Relaxed point defects in K2PdS2 (Immm)

Each is one defect in a periodic cell, named by the atoms that it adds and removes. Nearby atoms may have rearranged, and its site needn't be the most stable one. Unless it was free, the lattice is the bulk crystal's, which may come from another functional.

One S vacancy (K24Pd12S23), relaxed in r2SCAN:
59
Lattice="0 -7.1415 9.3658 0 0 -18.7316 10.8426 14.2831 -9.3658" pbc="T T T"
S 7.243 9.178 -23.414
Pd 9.026 10.749 -23.414
Pd 0 0 -18.721
S 1.803 1.554 -18.721
S 5.421 5.597 -18.732
Pd 7.227 7.147 -18.731
S 9.04 8.695 -18.721
K 3.601 3.571 -16.909
K 7.214 3.567 -16.943
K 1.87 -0.035 -15.86
K 8.973 7.107 -15.86
S 0 -1.945 -14.049
S 3.565 1.971 -14.049
Pd 5.38 3.548 -14.049
S 7.193 5.11 -14.049
S 7.278 9.113 -14.049
Pd 9.094 10.74 -14.049
K 5.433 0.021 -12.265
K 1.87 -0.035 -12.237
K 8.973 7.107 -12.237
K 0 -3.569 -11.173
K 3.601 3.571 -11.188
K 7.214 3.567 -11.154
S 1.81 -1.55 -9.372
Pd 0 0 -9.377
Pd 3.615 0.005 -9.366
S 1.803 1.554 -9.376
S 5.421 1.556 -9.366
S 5.421 5.597 -9.366
S 9.032 5.592 -9.372
Pd 7.227 7.147 -9.366
S 9.04 8.695 -9.376
K 0 -3.53 -7.598
K 3.629 3.567 -7.578
K 7.241 3.571 -7.543
K 1.803 -0.012 -6.466
K 5.409 0.021 -6.467
K 9.039 7.13 -6.466
Pd 1.748 -3.544 -4.683
S 0 -2.085 -4.683
S 3.631 -2.007 -4.683
S 3.6 2.036 -4.683
Pd 5.462 3.548 -4.683
S 7.211 5.135 -4.683
K 1.803 -0.012 -2.9
K 5.409 0.021 -2.899
K 9.039 7.13 -2.9
K 0 -3.53 -1.768
K 3.629 3.567 -1.788
K 7.241 3.571 -1.823
S 1.81 -1.55 0.007
Pd 3.615 0.005 0
S 5.421 1.556 0
S 9.032 5.592 0.007
K 0 -3.569 1.807
K 5.433 0.021 2.899
S 0 -5.089 4.683
Pd 1.817 -3.534 4.683
S 3.649 -2.031 4.683
